Relaxed crystal structures

CoVO4 (I-4), relaxed in r2SCAN+U:
{"group": "I-4", "cell": {"a": 5.296, "c": 8.412}, "sites": [["V", "2a", 0, 0, 0], ["Co", "2c", 0, 0.5, 0.25], ["O", "8g", 0.0989, 0.2444, 0.1168]]}
